Relaxed surfaces of La3Ir2Cu (Pnma)

Miller indices refer to the conventional cell with roughly a = 12.0 Å, b = 4.2 Å, c = 11.8 Å. A slab's termination, or an adsorbate's site, needn't be the most stable one. Unless it was free, the lattice is the bulk crystal's, which may come from another functional.

A (101) slab with CO added as an adsorbate (1 C, 16 Cu, 32 Ir, 48 La and 1 O atoms), relaxed in r2SCAN with the first 48 atoms held:
98
Lattice="8.3622 0 0 0 16.7996 0 0 0 32.1927" pbc="T T F"
La 1.045 5.405 6.763
La 5.226 5.405 6.763
La 3.136 1.275 7.349
La 7.317 1.275 7.349
La 1.045 8.977 8.044
La 5.226 8.977 8.044
Ir 3.136 6.745 8.217
Ir 7.317 6.745 8.217
Cu 3.136 4.099 8.417
Cu 7.317 4.099 8.417
Ir 3.136 15.372 8.467
Ir 7.317 15.372 8.467
Ir 1.045 2.578 8.836
Ir 5.226 2.578 8.836
La 1.045 12.814 8.843
La 5.226 12.814 8.843
Ir 3.136 10.731 9.317
Ir 7.317 10.731 9.317
La 1.045 16.385 9.945
La 5.226 16.385 9.945
La 1.045 5.535 10.269
La 5.226 5.535 10.269
Cu 1.045 10.255 10.727
Cu 5.226 10.255 10.727
Cu 3.136 14.269 10.7
Cu 7.317 14.269 10.7
La 3.136 2.414 11.055
La 7.317 2.414 11.055
La 3.136 8.24 11.574
La 7.317 8.24 11.574
Ir 1.045 13.903 12.129
Ir 5.226 13.903 12.129
La 3.136 11.809 12.229
La 7.317 11.809 12.229
Ir 3.136 5.215 12.38
Ir 7.317 5.215 12.38
Cu 1.045 3.793 12.799
Cu 5.226 3.793 12.799
Ir 1.045 9.377 13.226
Ir 5.226 9.377 13.226
La 3.136 15.861 13.335
La 7.317 15.861 13.335
Ir 1.045 1.201 13.39
Ir 5.226 1.201 13.39
La 1.045 6.473 14.314
La 5.226 6.473 14.314
La 3.136 2.794 14.679
La 7.317 2.794 14.679
La 1.048 13.198 15.016
La 5.222 13.198 15.015
La 3.135 9.547 15.384
La 7.316 9.518 15.368
Ir 3.136 14.811 16.301
Ir 7.317 14.786 16.252
La 1.006 0.124 16.368
La 5.268 0.123 16.366
Ir 3.136 6.604 16.442
Ir 7.316 6.615 16.436
Cu 7.315 12.172 16.876
Cu 3.135 12.252 16.945
Ir 1.049 10.784 17.32
Ir 5.22 10.784 17.32
La 1.037 4.159 17.49
La 5.235 4.161 17.489
Ir 3.139 2.053 17.605
Ir 7.323 2.069 17.633
La 1.061 7.77 18.085
La 5.211 7.772 18.087
La 0.939 13.589 18.661
La 5.331 13.588 18.66
Cu 3.135 5.77 18.944
Cu 7.317 5.805 18.927
Cu 1.037 1.651 19.098
Cu 5.243 1.652 19.092
La 7.321 10.428 19.432
La 3.141 16.218 19.409
La 3.138 10.51 19.453
La 7.323 16.523 20.04
Ir 1.026 5.322 20.341
Ir 5.245 5.322 20.34
La 3.143 3.208 20.82
La 7.32 3.29 20.831
Ir 3.144 13.239 20.841
Ir 7.325 13.495 20.833
Cu 0.97 11.863 21.289
Cu 5.319 11.864 21.287
Ir 1.653 0.636 21.362
Ir 4.642 0.639 21.358
La 7.318 7.044 21.635
La 3.134 7.063 21.627
Ir 1.035 9.234 21.571
Ir 5.24 9.233 21.562
La 5.08 14.647 22.439
La 1.219 14.65 22.44
C 3.151 16.784 22.515
La 7.326 10.536 23.008
La 3.145 10.599 22.952
O 3.151 15.867 23.448

A (101) slab with CO added as an adsorbate (1 C, 16 Cu, 32 Ir, 48 La and 1 O atoms), relaxed in r2SCAN with the first 48 atoms held:
98
Lattice="8.3622 0 0 0 16.7996 0 0 0 32.1927" pbc="T T F"
La 1.045 5.405 6.763
La 5.226 5.405 6.763
La 3.136 1.275 7.349
La 7.317 1.275 7.349
La 1.045 8.977 8.044
La 5.226 8.977 8.044
Ir 3.136 6.745 8.217
Ir 7.317 6.745 8.217
Cu 3.136 4.099 8.417
Cu 7.317 4.099 8.417
Ir 3.136 15.372 8.467
Ir 7.317 15.372 8.467
Ir 1.045 2.578 8.836
Ir 5.226 2.578 8.836
La 1.045 12.814 8.843
La 5.226 12.814 8.843
Ir 3.136 10.731 9.317
Ir 7.317 10.731 9.317
La 1.045 16.385 9.945
La 5.226 16.385 9.945
La 1.045 5.535 10.269
La 5.226 5.535 10.269
Cu 1.045 10.255 10.727
Cu 5.226 10.255 10.727
Cu 3.136 14.269 10.7
Cu 7.317 14.269 10.7
La 3.136 2.414 11.055
La 7.317 2.414 11.055
La 3.136 8.24 11.574
La 7.317 8.24 11.574
Ir 1.045 13.903 12.129
Ir 5.226 13.903 12.129
La 3.136 11.809 12.229
La 7.317 11.809 12.229
Ir 3.136 5.215 12.38
Ir 7.317 5.215 12.38
Cu 1.045 3.793 12.799
Cu 5.226 3.793 12.799
Ir 1.045 9.377 13.226
Ir 5.226 9.377 13.226
La 3.136 15.861 13.335
La 7.317 15.861 13.335
Ir 1.045 1.201 13.39
Ir 5.226 1.201 13.39
La 1.045 6.473 14.314
La 5.226 6.473 14.314
La 3.136 2.794 14.679
La 7.317 2.794 14.679
La 1.045 13.213 15.009
La 5.226 13.207 15.013
La 3.144 9.526 15.394
La 7.309 9.526 15.394
La 5.226 0.13 16.329
Ir 3.135 14.806 16.297
Ir 7.317 14.806 16.297
La 1.045 0.157 16.352
Ir 3.129 6.605 16.506
Ir 7.324 6.605 16.506
Cu 3.146 12.202 16.891
Cu 7.307 12.202 16.891
Ir 1.045 10.789 17.326
Ir 5.226 10.759 17.334
La 1.045 4.251 17.43
Ir 3.117 2.125 17.55
Ir 7.336 2.125 17.55
La 5.226 4.221 17.484
La 5.226 7.728 18.136
La 1.045 7.764 18.114
La 1.045 13.573 18.619
La 5.226 13.606 18.625
Cu 5.226 1.695 18.892
Cu 1.045 1.793 18.987
Cu 3.038 5.731 19.086
Cu 7.415 5.731 19.086
La 3.143 10.476 19.44
La 7.31 10.476 19.44
La 3.112 16.409 19.69
La 7.341 16.409 19.69
Ir 5.226 5.271 20.367
Ir 1.045 5.244 20.736
La 3.234 3.102 20.89
La 7.219 3.102 20.89
Ir 3.139 13.474 20.86
Ir 7.314 13.474 20.86
Ir 1.045 0.65 21.192
Ir 5.226 0.696 21.159
Cu 1.045 11.967 21.266
Cu 5.226 11.988 21.292
Ir 1.045 9.349 21.571
Ir 5.226 9.357 21.584
La 3.206 7.166 21.691
La 7.247 7.166 21.691
La 1.045 14.794 22.337
La 5.226 14.812 22.334
C 1.045 4.845 22.522
La 3.121 10.75 22.969
La 7.331 10.75 22.969
O 1.045 4.607 23.684

A (101) slab (16 Cu, 32 Ir and 48 La atoms), relaxed in r2SCAN with the first 48 atoms held:
96
Lattice="8.3622 0 0 0 16.7996 0 0 0 32.1927" pbc="T T F"
La 1.045 5.405 6.763
La 5.226 5.405 6.763
La 3.136 1.275 7.349
La 7.317 1.275 7.349
La 1.045 8.977 8.044
La 5.226 8.977 8.044
Ir 3.136 6.745 8.217
Ir 7.317 6.745 8.217
Cu 3.136 4.099 8.417
Cu 7.317 4.099 8.417
Ir 3.136 15.372 8.467
Ir 7.317 15.372 8.467
Ir 1.045 2.578 8.836
Ir 5.226 2.578 8.836
La 1.045 12.814 8.843
La 5.226 12.814 8.843
Ir 3.136 10.731 9.317
Ir 7.317 10.731 9.317
La 1.045 16.385 9.945
La 5.226 16.385 9.945
La 1.045 5.535 10.269
La 5.226 5.535 10.269
Cu 1.045 10.255 10.727
Cu 5.226 10.255 10.727
Cu 3.136 14.269 10.7
Cu 7.317 14.269 10.7
La 3.136 2.414 11.055
La 7.317 2.414 11.055
La 3.136 8.24 11.574
La 7.317 8.24 11.574
Ir 1.045 13.903 12.129
Ir 5.226 13.903 12.129
La 3.136 11.809 12.229
La 7.317 11.809 12.229
Ir 3.136 5.215 12.38
Ir 7.317 5.215 12.38
Cu 1.045 3.793 12.799
Cu 5.226 3.793 12.799
Ir 1.045 9.377 13.226
Ir 5.226 9.377 13.226
La 3.136 15.861 13.335
La 7.317 15.861 13.335
Ir 1.045 1.201 13.39
Ir 5.226 1.201 13.39
La 1.045 6.473 14.314
La 5.226 6.473 14.314
La 3.136 2.794 14.679
La 7.317 2.794 14.679
La 1.045 13.215 15.019
La 5.227 13.215 15.019
La 3.136 9.527 15.384
La 7.317 9.528 15.385
Ir 3.136 14.801 16.303
Ir 7.317 14.804 16.307
La 1.045 0.142 16.37
La 5.226 0.142 16.37
Ir 3.136 6.617 16.461
Ir 7.317 6.618 16.461
Cu 3.136 12.203 16.897
Cu 7.317 12.206 16.899
Ir 1.045 10.777 17.319
Ir 5.227 10.777 17.319
La 1.046 4.171 17.471
La 5.226 4.171 17.471
Ir 3.136 2.089 17.581
Ir 7.317 2.088 17.577
La 1.045 7.754 18.11
La 5.227 7.754 18.11
La 1.046 13.578 18.636
La 5.225 13.578 18.636
Cu 1.043 1.712 19.014
Cu 5.228 1.712 19.014
Cu 3.136 5.746 18.964
Cu 7.317 5.744 18.963
La 3.136 10.459 19.431
La 7.317 10.46 19.43
La 3.136 16.397 19.769
La 7.317 16.394 19.769
Ir 1.046 5.263 20.373
Ir 5.226 5.263 20.373
La 3.136 3.184 20.845
La 7.317 3.184 20.847
Ir 3.136 13.4 20.865
Ir 7.317 13.398 20.871
Ir 1.045 0.6 21.248
Ir 5.227 0.6 21.248
Cu 1.045 11.887 21.286
Cu 5.226 11.887 21.286
Ir 1.047 9.242 21.502
Ir 5.225 9.242 21.502
La 3.136 7.023 21.645
La 7.317 7.023 21.645
La 1.048 14.709 22.35
La 5.223 14.709 22.35
La 3.136 10.591 22.941
La 7.317 10.59 22.941

A (101) slab with O added as an adsorbate (16 Cu, 32 Ir, 48 La and 1 O atoms), relaxed in r2SCAN with the first 48 atoms held:
97
Lattice="8.3622 0 0 0 16.7996 0 0 0 32.1927" pbc="T T F"
La 1.045 5.405 6.763
La 5.226 5.405 6.763
La 3.136 1.275 7.349
La 7.317 1.275 7.349
La 1.045 8.977 8.044
La 5.226 8.977 8.044
Ir 3.136 6.745 8.217
Ir 7.317 6.745 8.217
Cu 3.136 4.099 8.417
Cu 7.317 4.099 8.417
Ir 3.136 15.372 8.467
Ir 7.317 15.372 8.467
Ir 1.045 2.578 8.836
Ir 5.226 2.578 8.836
La 1.045 12.814 8.843
La 5.226 12.814 8.843
Ir 3.136 10.731 9.317
Ir 7.317 10.731 9.317
La 1.045 16.385 9.945
La 5.226 16.385 9.945
La 1.045 5.535 10.269
La 5.226 5.535 10.269
Cu 1.045 10.255 10.727
Cu 5.226 10.255 10.727
Cu 3.136 14.269 10.7
Cu 7.317 14.269 10.7
La 3.136 2.414 11.055
La 7.317 2.414 11.055
La 3.136 8.24 11.574
La 7.317 8.24 11.574
Ir 1.045 13.903 12.129
Ir 5.226 13.903 12.129
La 3.136 11.809 12.229
La 7.317 11.809 12.229
Ir 3.136 5.215 12.38
Ir 7.317 5.215 12.38
Cu 1.045 3.793 12.799
Cu 5.226 3.793 12.799
Ir 1.045 9.377 13.226
Ir 5.226 9.377 13.226
La 3.136 15.861 13.335
La 7.317 15.861 13.335
Ir 1.045 1.201 13.39
Ir 5.226 1.201 13.39
La 1.045 6.473 14.314
La 5.226 6.473 14.314
La 3.136 2.794 14.679
La 7.317 2.794 14.679
La 1.045 13.202 14.996
La 5.226 13.215 15.017
La 3.126 9.525 15.376
La 7.327 9.525 15.376
Ir 3.13 14.805 16.295
Ir 7.323 14.805 16.295
La 5.226 0.144 16.395
La 1.045 0.16 16.383
Ir 3.132 6.609 16.451
Ir 7.321 6.609 16.451
Cu 3.133 12.218 16.89
Cu 7.32 12.218 16.89
Ir 5.226 10.803 17.247
Ir 1.045 10.781 17.29
La 5.227 4.145 17.5
La 1.045 4.188 17.483
Ir 3.145 2.081 17.59
Ir 7.308 2.081 17.59
La 5.226 7.74 18.107
La 1.045 7.762 18.093
La 1.045 13.621 18.57
La 5.227 13.621 18.633
Cu 1.045 1.762 19.023
Cu 3.147 5.767 18.967
Cu 7.306 5.768 18.967
Cu 5.226 1.693 19.059
La 3.204 10.413 19.381
La 7.249 10.413 19.381
La 3.076 16.452 19.906
La 7.377 16.453 19.906
Ir 1.046 5.332 20.323
Ir 5.227 5.307 20.388
Cu 1.045 11.818 20.844
Ir 3.179 13.372 20.819
Ir 7.273 13.372 20.819
La 3.121 3.242 20.874
La 7.332 3.243 20.873
Ir 5.227 9.202 21.208
Ir 5.226 0.603 21.313
Ir 1.046 0.803 21.31
Cu 5.227 11.815 21.314
Ir 1.045 9.263 21.371
La 3.176 7.154 21.632
La 7.277 7.154 21.633
La 5.226 14.713 22.365
La 1.046 14.28 22.481
La 2.863 10.912 22.992
La 7.59 10.912 22.992
O 1.045 12.126 23.64

A (101) slab with O2H added as an adsorbate (16 Cu, 1 H, 32 Ir, 48 La and 2 O atoms), relaxed in r2SCAN with the first 48 atoms held:
99
Lattice="8.3622 0 0 0 16.7996 0 0 0 32.1927" pbc="T T F"
La 1.045 5.405 6.763
La 5.226 5.405 6.763
La 3.136 1.275 7.349
La 7.317 1.275 7.349
La 1.045 8.977 8.044
La 5.226 8.977 8.044
Ir 3.136 6.745 8.217
Ir 7.317 6.745 8.217
Cu 3.136 4.099 8.417
Cu 7.317 4.099 8.417
Ir 3.136 15.372 8.467
Ir 7.317 15.372 8.467
Ir 1.045 2.578 8.836
Ir 5.226 2.578 8.836
La 1.045 12.814 8.843
La 5.226 12.814 8.843
Ir 3.136 10.731 9.317
Ir 7.317 10.731 9.317
La 1.045 16.385 9.945
La 5.226 16.385 9.945
La 1.045 5.535 10.269
La 5.226 5.535 10.269
Cu 1.045 10.255 10.727
Cu 5.226 10.255 10.727
Cu 3.136 14.269 10.7
Cu 7.317 14.269 10.7
La 3.136 2.414 11.055
La 7.317 2.414 11.055
La 3.136 8.24 11.574
La 7.317 8.24 11.574
Ir 1.045 13.903 12.129
Ir 5.226 13.903 12.129
La 3.136 11.809 12.229
La 7.317 11.809 12.229
Ir 3.136 5.215 12.38
Ir 7.317 5.215 12.38
Cu 1.045 3.793 12.799
Cu 5.226 3.793 12.799
Ir 1.045 9.377 13.226
Ir 5.226 9.377 13.226
La 3.136 15.861 13.335
La 7.317 15.861 13.335
Ir 1.045 1.201 13.39
Ir 5.226 1.201 13.39
La 1.045 6.473 14.314
La 5.226 6.473 14.314
La 3.136 2.794 14.679
La 7.317 2.794 14.679
La 1.045 13.209 15.02
La 5.227 13.209 15.02
La 3.138 9.526 15.394
La 7.315 9.526 15.385
Ir 3.136 14.791 16.302
Ir 7.318 14.797 16.3
La 1.051 0.146 16.368
La 5.223 0.145 16.365
Ir 7.318 6.647 16.416
Ir 3.132 6.6 16.495
Cu 3.139 12.204 16.914
Cu 7.316 12.2 16.903
Ir 1.053 10.774 17.329
Ir 5.221 10.767 17.338
Ir 3.137 2.044 17.517
La 1.056 4.159 17.464
La 5.207 4.167 17.478
Ir 7.321 2.08 17.587
La 1.063 7.77 18.104
La 5.211 7.754 18.116
La 1.051 13.597 18.633
La 5.226 13.596 18.638
Cu 7.336 5.805 18.872
Cu 1.078 1.743 19.028
Cu 5.202 1.73 19.013
Cu 3.107 5.715 19.023
La 7.322 10.481 19.423
La 3.139 10.474 19.464
La 3.138 16.434 19.781
La 7.326 16.424 19.757
Ir 5.289 5.301 20.228
Ir 0.967 5.245 20.306
La 7.314 3.189 20.809
Ir 7.322 13.44 20.862
Ir 3.143 13.451 20.866
La 3.154 3.213 21.1
Ir 1.042 0.632 21.264
Ir 5.247 0.637 21.255
Cu 1.056 11.941 21.292
Cu 5.23 11.936 21.29
Ir 1.051 9.316 21.498
La 7.358 7.075 21.608
Ir 5.255 9.308 21.555
La 3.181 6.845 21.843
La 1.051 14.752 22.355
La 5.235 14.752 22.353
H 1.318 5.025 22.638
La 7.324 10.632 22.941
O 3.227 4.766 22.98
La 3.15 10.605 22.96
O 1.898 5.225 23.459

A (101) slab with O2H added as an adsorbate (16 Cu, 1 H, 32 Ir, 48 La and 2 O atoms), relaxed in r2SCAN with the first 48 atoms held:
99
Lattice="8.3622 0 0 0 16.7996 0 0 0 32.1927" pbc="T T F"
La 1.045 5.405 6.763
La 5.226 5.405 6.763
La 3.136 1.275 7.349
La 7.317 1.275 7.349
La 1.045 8.977 8.044
La 5.226 8.977 8.044
Ir 3.136 6.745 8.217
Ir 7.317 6.745 8.217
Cu 3.136 4.099 8.417
Cu 7.317 4.099 8.417
Ir 3.136 15.372 8.467
Ir 7.317 15.372 8.467
Ir 1.045 2.578 8.836
Ir 5.226 2.578 8.836
La 1.045 12.814 8.843
La 5.226 12.814 8.843
Ir 3.136 10.731 9.317
Ir 7.317 10.731 9.317
La 1.045 16.385 9.945
La 5.226 16.385 9.945
La 1.045 5.535 10.269
La 5.226 5.535 10.269
Cu 1.045 10.255 10.727
Cu 5.226 10.255 10.727
Cu 3.136 14.269 10.7
Cu 7.317 14.269 10.7
La 3.136 2.414 11.055
La 7.317 2.414 11.055
La 3.136 8.24 11.574
La 7.317 8.24 11.574
Ir 1.045 13.903 12.129
Ir 5.226 13.903 12.129
La 3.136 11.809 12.229
La 7.317 11.809 12.229
Ir 3.136 5.215 12.38
Ir 7.317 5.215 12.38
Cu 1.045 3.793 12.799
Cu 5.226 3.793 12.799
Ir 1.045 9.377 13.226
Ir 5.226 9.377 13.226
La 3.136 15.861 13.335
La 7.317 15.861 13.335
Ir 1.045 1.201 13.39
Ir 5.226 1.201 13.39
La 1.045 6.473 14.314
La 5.226 6.473 14.314
La 3.136 2.794 14.679
La 7.317 2.794 14.679
La 1.054 13.204 15
La 5.222 13.218 15.022
La 3.126 9.532 15.381
La 7.326 9.521 15.376
Ir 3.131 14.813 16.301
Ir 7.323 14.802 16.287
La 5.234 0.141 16.394
La 1.034 0.158 16.382
Ir 3.131 6.608 16.448
Ir 7.321 6.609 16.45
Cu 3.138 12.233 16.915
Cu 7.322 12.212 16.874
Ir 5.226 10.797 17.246
Ir 1.048 10.784 17.282
La 5.229 4.147 17.501
La 1.039 4.184 17.492
Ir 3.14 2.075 17.601
Ir 7.308 2.077 17.571
La 5.223 7.743 18.11
La 1.044 7.763 18.091
La 1.025 13.632 18.579
La 5.262 13.612 18.656
Cu 1.016 1.744 19.016
Cu 5.249 1.692 19.044
Cu 3.148 5.76 18.963
Cu 7.302 5.773 18.969
La 3.19 10.408 19.385
La 7.245 10.438 19.378
La 3.075 16.463 19.848
La 7.363 16.426 20.01
Ir 1.042 5.329 20.316
Ir 5.226 5.3 20.389
Ir 7.248 13.266 20.781
Ir 3.157 13.384 20.76
La 3.122 3.231 20.863
La 7.335 3.251 20.879
Cu 1.055 11.842 20.86
Ir 5.202 9.216 21.228
Ir 5.183 0.638 21.303
Ir 1.051 0.815 21.307
Cu 5.179 11.833 21.319
Ir 1.043 9.271 21.364
La 3.17 7.146 21.621
La 7.261 7.186 21.616
La 5.041 14.748 22.493
La 1.214 14.297 22.623
La 2.858 10.881 23.005
La 7.574 10.95 22.99
O 1.038 12.09 23.661
O 3.201 14.627 24.028
H 3.155 15.048 24.892

A (101) slab with H2O added as an adsorbate (16 Cu, 2 H, 32 Ir, 48 La and 1 O atoms), relaxed in r2SCAN with the first 48 atoms held:
99
Lattice="8.3622 0 0 0 16.7996 0 0 0 32.1927" pbc="T T F"
La 1.045 5.405 6.763
La 5.226 5.405 6.763
La 3.136 1.275 7.349
La 7.317 1.275 7.349
La 1.045 8.977 8.044
La 5.226 8.977 8.044
Ir 3.136 6.745 8.217
Ir 7.317 6.745 8.217
Cu 3.136 4.099 8.417
Cu 7.317 4.099 8.417
Ir 3.136 15.372 8.467
Ir 7.317 15.372 8.467
Ir 1.045 2.578 8.836
Ir 5.226 2.578 8.836
La 1.045 12.814 8.843
La 5.226 12.814 8.843
Ir 3.136 10.731 9.317
Ir 7.317 10.731 9.317
La 1.045 16.385 9.945
La 5.226 16.385 9.945
La 1.045 5.535 10.269
La 5.226 5.535 10.269
Cu 1.045 10.255 10.727
Cu 5.226 10.255 10.727
Cu 3.136 14.269 10.7
Cu 7.317 14.269 10.7
La 3.136 2.414 11.055
La 7.317 2.414 11.055
La 3.136 8.24 11.574
La 7.317 8.24 11.574
Ir 1.045 13.903 12.129
Ir 5.226 13.903 12.129
La 3.136 11.809 12.229
La 7.317 11.809 12.229
Ir 3.136 5.215 12.38
Ir 7.317 5.215 12.38
Cu 1.045 3.793 12.799
Cu 5.226 3.793 12.799
Ir 1.045 9.377 13.226
Ir 5.226 9.377 13.226
La 3.136 15.861 13.335
La 7.317 15.861 13.335
Ir 1.045 1.201 13.39
Ir 5.226 1.201 13.39
La 1.045 6.473 14.314
La 5.226 6.473 14.314
La 3.136 2.794 14.679
La 7.317 2.794 14.679
La 1.044 13.214 15.016
La 5.228 13.214 15.016
La 3.136 9.526 15.381
La 7.317 9.53 15.382
Ir 3.136 14.798 16.301
Ir 7.317 14.803 16.306
La 1.051 0.141 16.373
La 5.22 0.141 16.373
Ir 3.136 6.62 16.458
Ir 7.317 6.615 16.453
Cu 3.136 12.197 16.89
Cu 7.317 12.21 16.899
Ir 1.044 10.777 17.317
Ir 5.228 10.777 17.317
La 1.049 4.166 17.479
La 5.222 4.166 17.479
Ir 3.136 2.074 17.568
Ir 7.317 2.088 17.6
La 1.041 7.759 18.104
La 5.231 7.759 18.104
La 1.06 13.575 18.631
La 5.212 13.575 18.631
Cu 1.056 1.701 19.025
Cu 5.216 1.701 19.025
Cu 7.317 5.749 18.95
Cu 3.136 5.773 18.962
La 3.136 10.456 19.43
La 7.317 10.468 19.431
La 7.317 16.358 19.725
La 3.136 16.402 19.799
Ir 1.039 5.291 20.358
Ir 5.233 5.291 20.358
La 7.317 3.169 20.837
La 3.136 3.224 20.894
Ir 3.136 13.398 20.869
Ir 7.317 13.369 20.863
Ir 0.982 0.569 21.256
Ir 5.29 0.569 21.256
Cu 1.053 11.882 21.286
Cu 5.219 11.882 21.286
Ir 1.049 9.24 21.51
Ir 5.223 9.24 21.51
La 7.317 7.019 21.643
La 3.136 7.036 21.652
La 1.025 14.703 22.349
La 5.246 14.703 22.349
La 3.136 10.592 22.949
La 7.317 10.584 22.942
H 2.368 1.568 23.128
H 3.904 1.568 23.128
O 3.136 2.168 23.294

A (101) slab with H2O added as an adsorbate (16 Cu, 2 H, 32 Ir, 48 La and 1 O atoms), relaxed in r2SCAN with the first 48 atoms held:
99
Lattice="8.3622 0 0 0 16.7996 0 0 0 32.1927" pbc="T T F"
La 1.045 5.405 6.763
La 5.226 5.405 6.763
La 3.136 1.275 7.349
La 7.317 1.275 7.349
La 1.045 8.977 8.044
La 5.226 8.977 8.044
Ir 3.136 6.745 8.217
Ir 7.317 6.745 8.217
Cu 3.136 4.099 8.417
Cu 7.317 4.099 8.417
Ir 3.136 15.372 8.467
Ir 7.317 15.372 8.467
Ir 1.045 2.578 8.836
Ir 5.226 2.578 8.836
La 1.045 12.814 8.843
La 5.226 12.814 8.843
Ir 3.136 10.731 9.317
Ir 7.317 10.731 9.317
La 1.045 16.385 9.945
La 5.226 16.385 9.945
La 1.045 5.535 10.269
La 5.226 5.535 10.269
Cu 1.045 10.255 10.727
Cu 5.226 10.255 10.727
Cu 3.136 14.269 10.7
Cu 7.317 14.269 10.7
La 3.136 2.414 11.055
La 7.317 2.414 11.055
La 3.136 8.24 11.574
La 7.317 8.24 11.574
Ir 1.045 13.903 12.129
Ir 5.226 13.903 12.129
La 3.136 11.809 12.229
La 7.317 11.809 12.229
Ir 3.136 5.215 12.38
Ir 7.317 5.215 12.38
Cu 1.045 3.793 12.799
Cu 5.226 3.793 12.799
Ir 1.045 9.377 13.226
Ir 5.226 9.377 13.226
La 3.136 15.861 13.335
La 7.317 15.861 13.335
Ir 1.045 1.201 13.39
Ir 5.226 1.201 13.39
La 1.045 6.473 14.314
La 5.226 6.473 14.314
La 3.136 2.794 14.679
La 7.317 2.794 14.679
La 1.045 13.21 15.021
La 5.227 13.208 15.02
La 3.135 9.53 15.388
La 7.31 9.529 15.387
Ir 3.138 14.797 16.303
Ir 7.319 14.801 16.302
La 1.052 0.144 16.367
La 5.228 0.138 16.361
Ir 3.126 6.613 16.475
Ir 7.312 6.628 16.454
Cu 3.139 12.206 16.909
Cu 7.313 12.205 16.904
Ir 1.046 10.784 17.324
Ir 5.224 10.772 17.329
Ir 3.142 2.078 17.54
La 1.041 4.182 17.452
La 5.21 4.181 17.468
Ir 7.332 2.1 17.58
La 1.045 7.776 18.105
La 5.213 7.756 18.118
La 1.045 13.592 18.638
La 5.229 13.593 18.64
Cu 7.323 5.769 18.944
Cu 1.076 1.739 19.007
Cu 5.227 1.716 18.986
Cu 3.087 5.731 18.989
La 7.321 10.471 19.434
La 3.139 10.475 19.451
La 3.14 16.416 19.765
La 7.333 16.422 19.765
Ir 5.214 5.293 20.305
Ir 1.004 5.272 20.408
La 7.33 3.186 20.821
Ir 3.141 13.43 20.873
Ir 7.322 13.426 20.872
La 3.183 3.176 20.958
Ir 1.059 0.645 21.246
Ir 5.235 0.651 21.236
Cu 1.05 11.91 21.294
Cu 5.23 11.911 21.293
Ir 1.086 9.263 21.506
Ir 5.248 9.266 21.526
La 7.36 7.056 21.628
La 3.182 6.959 21.714
La 5.232 14.736 22.349
La 1.053 14.734 22.353
H 1.674 4.802 22.54
La 7.32 10.612 22.941
La 3.144 10.595 22.956
O 2.488 4.677 23.19
H 2.141 4.386 24.042

A (101) slab with NH3 added as an adsorbate (16 Cu, 3 H, 32 Ir, 48 La and 1 N atoms), relaxed in r2SCAN with the first 48 atoms held:
100
Lattice="8.3622 0 0 0 16.7996 0 0 0 32.1927" pbc="T T F"
La 1.045 5.405 6.763
La 5.226 5.405 6.763
La 3.136 1.275 7.349
La 7.317 1.275 7.349
La 1.045 8.977 8.044
La 5.226 8.977 8.044
Ir 3.136 6.745 8.217
Ir 7.317 6.745 8.217
Cu 3.136 4.099 8.417
Cu 7.317 4.099 8.417
Ir 3.136 15.372 8.467
Ir 7.317 15.372 8.467
Ir 1.045 2.578 8.836
Ir 5.226 2.578 8.836
La 1.045 12.814 8.843
La 5.226 12.814 8.843
Ir 3.136 10.731 9.317
Ir 7.317 10.731 9.317
La 1.045 16.385 9.945
La 5.226 16.385 9.945
La 1.045 5.535 10.269
La 5.226 5.535 10.269
Cu 1.045 10.255 10.727
Cu 5.226 10.255 10.727
Cu 3.136 14.269 10.7
Cu 7.317 14.269 10.7
La 3.136 2.414 11.055
La 7.317 2.414 11.055
La 3.136 8.24 11.574
La 7.317 8.24 11.574
Ir 1.045 13.903 12.129
Ir 5.226 13.903 12.129
La 3.136 11.809 12.229
La 7.317 11.809 12.229
Ir 3.136 5.215 12.38
Ir 7.317 5.215 12.38
Cu 1.045 3.793 12.799
Cu 5.226 3.793 12.799
Ir 1.045 9.377 13.226
Ir 5.226 9.377 13.226
La 3.136 15.861 13.335
La 7.317 15.861 13.335
Ir 1.045 1.201 13.39
Ir 5.226 1.201 13.39
La 1.045 6.473 14.314
La 5.226 6.473 14.314
La 3.136 2.794 14.679
La 7.317 2.794 14.679
La 1.044 13.211 15.016
La 5.228 13.211 15.016
La 3.136 9.527 15.381
La 7.317 9.53 15.382
Ir 3.136 14.797 16.298
Ir 7.317 14.803 16.306
La 1.053 0.142 16.371
La 5.219 0.142 16.371
Ir 3.136 6.615 16.46
Ir 7.317 6.614 16.455
Cu 3.136 12.2 16.893
Cu 7.317 12.209 16.901
Ir 1.044 10.778 17.314
Ir 5.227 10.778 17.314
La 1.05 4.173 17.477
La 5.222 4.172 17.477
Ir 3.136 2.071 17.553
Ir 7.317 2.095 17.597
La 1.043 7.758 18.106
La 5.228 7.757 18.106
La 1.057 13.583 18.632
La 5.214 13.583 18.632
Cu 1.06 1.71 19.019
Cu 5.211 1.71 19.02
Cu 3.136 5.764 18.969
Cu 7.317 5.751 18.954
La 3.136 10.457 19.426
La 7.317 10.469 19.429
La 7.317 16.384 19.74
La 3.136 16.416 19.806
Ir 1.039 5.292 20.369
Ir 5.232 5.292 20.369
La 7.317 3.181 20.826
La 3.135 3.22 20.926
Ir 3.135 13.41 20.865
Ir 7.317 13.383 20.858
Ir 0.995 0.596 21.257
Ir 5.276 0.594 21.257
Cu 1.052 11.889 21.278
Cu 5.219 11.89 21.278
Ir 1.046 9.251 21.497
Ir 5.226 9.251 21.497
La 3.135 7.046 21.644
La 7.317 7.023 21.644
La 1.027 14.704 22.348
La 5.244 14.705 22.348
La 3.135 10.601 22.942
La 7.316 10.597 22.939
N 3.139 2.5 23.526
H 2.326 1.882 23.558
H 3.955 1.886 23.554
H 3.14 3.082 24.355
